Relaxed structures: Fm-3m LiCl(100) on Fm-3m NiO(100)

5 cells of LiCl(100) on 4 of NiO(100), with [031] along [001]; the film is strained by +3.4% and +3.2% in the plane and −1.9% along its normal. The learned potential PET-MAD placed the film on the substrate, for up to three pairs of terminations. DFT then relaxed up to 6 Å on each side of the interface, with the rest of the substrate held and the rest of the film rigid, and the same atoms of each slab alone.

The interface (40 Cl, 40 Li, 72 Ni and 72 O atoms), relaxed in r2SCAN+rVV10:
224
Lattice="5.8727 5.8625 0 -5.8727 5.8625 0 0 0 50.4" pbc="T T F"
Ni -0.003 2.907 6.58
O -1.471 4.373 6.565
O 1.465 4.373 6.565
Ni -2.939 5.839 6.577
Ni -0.003 5.839 6.577
Ni 2.934 5.839 6.577
O -4.407 7.304 6.566
O -1.471 7.304 6.566
O 1.466 7.304 6.566
O 4.402 7.304 6.566
Ni -2.939 8.77 6.58
Ni -0.003 8.77 6.58
Ni 2.934 8.77 6.58
O -1.471 10.235 6.565
O 1.465 10.235 6.565
Ni -0.003 11.701 6.577
O -0.003 2.906 8.698
Ni -1.471 4.372 8.676
Ni 1.466 4.372 8.676
O -2.939 5.838 8.694
O -0.002 5.838 8.694
O 2.934 5.838 8.694
Ni -4.407 7.304 8.676
Ni -1.471 7.304 8.676
Ni 1.465 7.304 8.676
Ni 4.402 7.304 8.676
O -2.939 8.769 8.698
O -0.003 8.769 8.698
O 2.933 8.769 8.698
Ni -1.471 10.235 8.676
Ni 1.466 10.235 8.676
O -0.002 11.7 8.694
Ni -0.001 2.906 10.78
O -1.469 4.372 10.798
O 1.467 4.372 10.798
Ni -2.938 5.838 10.779
Ni -0.001 5.838 10.779
Ni 2.935 5.838 10.779
O -4.405 7.303 10.797
O -1.469 7.303 10.797
O 1.467 7.303 10.797
O 4.404 7.303 10.797
Ni -2.937 8.769 10.78
Ni -0.001 8.769 10.78
Ni 2.935 8.769 10.78
O -1.469 10.234 10.798
O 1.467 10.234 10.798
Ni -0.001 11.7 10.779
O 0 2.906 12.889
Ni -1.468 4.371 12.889
Ni 1.468 4.371 12.889
O -2.936 5.837 12.889
O 0 5.837 12.889
O 2.936 5.837 12.889
Ni -4.404 7.303 12.889
Ni -1.468 7.303 12.889
Ni 1.468 7.303 12.889
Ni 4.404 7.303 12.889
O -2.936 8.768 12.889
O 0 8.768 12.889
O 2.936 8.768 12.889
Ni -1.468 10.234 12.889
Ni 1.468 10.234 12.889
O 0 11.699 12.889
Ni 0 2.911 14.963
O -1.468 4.376 14.963
O 1.468 4.376 14.963
Ni -2.936 5.842 14.963
Ni 0 5.842 14.963
Ni 2.936 5.842 14.963
O -4.404 7.308 14.963
O -1.468 7.308 14.963
O 1.468 7.308 14.963
O 4.404 7.308 14.963
Ni -2.936 8.773 14.963
Ni 0 8.773 14.963
Ni 2.936 8.773 14.963
O -1.468 10.239 14.963
O 1.468 10.239 14.963
Ni 0 11.704 14.963
O 0 2.916 17.038
Ni -1.468 4.381 17.038
Ni 1.468 4.381 17.038
O -2.936 5.847 17.038
O 0 5.847 17.038
O 2.936 5.847 17.038
Ni -4.404 7.313 17.038
Ni -1.468 7.313 17.038
Ni 1.468 7.313 17.038
Ni 4.404 7.313 17.038
O -2.936 8.778 17.038
O 0 8.778 17.038
O 2.936 8.778 17.038
Ni -1.468 10.244 17.038
Ni 1.468 10.244 17.038
O 0 11.71 17.038
Ni -0.004 2.921 19.137
O -1.467 4.385 19.146
O 1.463 4.383 19.122
Ni -2.93 5.848 19.135
Ni 0 5.845 19.136
Ni 2.934 5.851 19.114
O -4.403 7.316 19.119
O -1.465 7.31 19.12
O 1.469 7.316 19.119
O 4.403 7.322 19.122
Ni -2.936 8.778 19.112
Ni 0.005 8.781 19.113
Ni 2.94 8.787 19.137
O -1.467 10.247 19.099
O 1.475 10.25 19.121
Ni 0.001 11.717 19.114
O 0 0.001 21.176
O -2.926 2.942 21.244
O -0.017 2.93 21.244
Ni -4.395 4.404 21.215
Ni 1.463 4.375 21.217
O -2.915 5.847 21.242
O -0.004 5.835 21.242
O 2.928 5.852 21.176
Ni -4.403 7.321 21.203
Ni -1.452 7.315 21.212
Ni 1.471 7.323 21.204
Ni 4.393 7.328 21.22
O -2.933 8.774 21.174
O 0.013 8.787 21.174
Ni -1.466 10.253 21.163
Ni -1.466 4.391 21.28
O 1.471 1.468 23.226
O 4.406 4.401 23.164
Ni 2.929 5.843 23.217
Ni 5.847 5.88 23.218
O 1.472 7.335 23.226
Ni -2.907 8.79 23.215
Ni 0.012 8.831 23.215
Ni 0.003 2.884 23.338
O -4.428 4.446 23.263
O 1.498 4.357 23.265
Ni -2.931 5.92 23.331
Ni 0.054 5.869 23.331
O 4.363 7.306 23.269
O -1.421 7.359 23.258
Ni 2.889 8.802 23.338
O -1.463 4.402 23.487
Li -1.452 4.41 25.51
Cl -0.17 2.202 26.055
Cl 0.769 5.682 26.062
Cl -2.719 6.633 26.064
Cl 2.216 9.003 26.057
Cl -1.436 10.281 26.22
Li 1.932 3.494 26.267
Li -4.82 5.335 26.269
Li 3.516 6.902 26.264
Li -0.522 7.783 26.274
Li -0.25 2.174 28.657
Cl 2.07 3.263 28.664
Cl -1.442 4.415 28.707
Cl -4.952 5.57 28.666
Li 0.804 5.603 28.654
Li -2.634 6.659 28.655
Cl 3.278 6.772 28.664
Cl -0.285 7.922 28.667
Li 2.187 9.088 28.657
Li -1.439 10.281 28.676
Cl -0.266 2.071 31.16
Li 2.083 3.243 31.16
Li -1.441 4.416 31.16
Li -4.965 5.588 31.16
Cl 0.908 5.588 31.16
Cl -2.616 6.761 31.16
Li 3.257 6.761 31.16
Li -0.266 7.933 31.16
Cl 2.083 9.106 31.16
Cl -1.441 10.278 31.16
Li -0.266 2.071 33.654
Cl 2.083 3.243 33.654
Cl -1.441 4.416 33.654
Cl -4.965 5.588 33.654
Li 0.908 5.588 33.654
Li -2.616 6.761 33.654
Cl 3.257 6.761 33.654
Cl -0.266 7.933 33.654
Li 2.083 9.106 33.654
Li -1.441 10.278 33.654
Cl -0.266 2.071 36.147
Li 2.083 3.243 36.147
Li -1.441 4.416 36.147
Li -4.965 5.588 36.147
Cl 0.908 5.588 36.147
Cl -2.616 6.761 36.147
Li 3.257 6.761 36.147
Li -0.266 7.933 36.147
Cl 2.083 9.106 36.147
Cl -1.441 10.278 36.147
Li -0.266 2.071 38.64
Cl 2.083 3.243 38.64
Cl -1.441 4.416 38.64
Cl -4.965 5.588 38.64
Li 0.908 5.588 38.64
Li -2.616 6.761 38.64
Cl 3.257 6.761 38.64
Cl -0.266 7.933 38.64
Li 2.083 9.106 38.64
Li -1.441 10.278 38.64
Cl -0.269 2.069 41.107
Cl 0.906 5.587 41.107
Cl -2.618 6.759 41.107
Cl 2.08 9.104 41.107
Cl -1.443 10.277 41.107
Li 2.096 3.254 41.169
Li -1.428 4.427 41.169
Li -4.951 5.599 41.169
Li 3.27 6.772 41.169
Li -0.253 7.944 41.169
Li -0.264 2.078 43.496
Li 0.911 5.595 43.496
Li -2.613 6.768 43.496
Li 2.085 9.113 43.496
Li -1.438 10.285 43.496
Cl 2.083 3.243 43.671
Cl -1.44 4.415 43.671
Cl -4.964 5.588 43.671
Cl 3.258 6.76 43.671
Cl -0.266 7.933 43.671

The strained slab of Fm-3m LiCl(100) alone (40 Cl and 40 Li atoms), relaxed in r2SCAN+rVV10:
80
Lattice="5.8727 5.8625 0 -5.8727 5.8625 0 0 0 30.72" pbc="T T F"
Cl -0.26 2.071 6.591
Cl 0.915 5.586 6.591
Cl -2.608 6.764 6.594
Cl 2.094 9.109 6.592
Cl -1.43 10.28 6.591
Li 2.044 3.275 6.771
Li -1.454 4.46 6.771
Li -4.98 5.603 6.775
Li 3.263 6.796 6.762
Li -0.29 7.978 6.771
Li -0.264 2.086 9.088
Li 4.431 4.43 9.091
Li 0.912 5.604 9.086
Li -2.612 6.776 9.083
Li 2.089 9.11 9.086
Cl 2.092 3.245 9.153
Cl -1.433 4.412 9.153
Cl -4.958 5.59 9.154
Cl 3.261 6.761 9.153
Cl -0.26 7.932 9.153
Cl -0.261 2.072 11.618
Li 2.088 3.244 11.618
Li -1.435 4.417 11.618
Li -4.959 5.589 11.618
Cl 0.914 5.589 11.618
Cl -2.61 6.762 11.618
Li 3.263 6.762 11.618
Li -0.261 7.934 11.618
Cl 2.088 9.107 11.618
Cl -1.435 10.279 11.618
Li -0.261 2.072 14.111
Cl 2.088 3.244 14.111
Cl -1.435 4.417 14.111
Cl -4.959 5.589 14.111
Li 0.914 5.589 14.111
Li -2.61 6.762 14.111
Cl 3.263 6.762 14.111
Cl -0.261 7.934 14.111
Li 2.088 9.107 14.111
Li -1.435 10.279 14.111
Cl -0.261 2.072 16.605
Li 2.088 3.244 16.605
Li -1.435 4.417 16.605
Li -4.959 5.589 16.605
Cl 0.914 5.589 16.605
Cl -2.61 6.762 16.605
Li 3.263 6.762 16.605
Li -0.261 7.934 16.605
Cl 2.088 9.107 16.605
Cl -1.435 10.279 16.605
Li -0.261 2.072 19.098
Cl 2.088 3.244 19.098
Cl -1.435 4.417 19.098
Cl -4.959 5.589 19.098
Li 0.914 5.589 19.098
Li -2.61 6.762 19.098
Cl 3.263 6.762 19.098
Cl -0.261 7.934 19.098
Li 2.088 9.107 19.098
Li -1.435 10.279 19.098
Cl -0.263 2.07 21.565
Li 2.102 3.255 21.628
Li -1.422 4.428 21.628
Li -4.946 5.6 21.628
Cl 0.912 5.588 21.565
Cl -2.612 6.76 21.565
Li 3.276 6.773 21.628
Li -0.247 7.945 21.628
Cl 2.086 9.105 21.565
Cl -1.437 10.278 21.565
Li -0.258 2.079 23.954
Li 0.916 5.596 23.954
Li -2.607 6.769 23.954
Li 2.091 9.114 23.954
Li -1.433 10.286 23.954
Cl 2.089 3.244 24.129
Cl -1.434 4.416 24.129
Cl -4.958 5.589 24.129
Cl 3.264 6.761 24.129
Cl -0.26 7.934 24.129
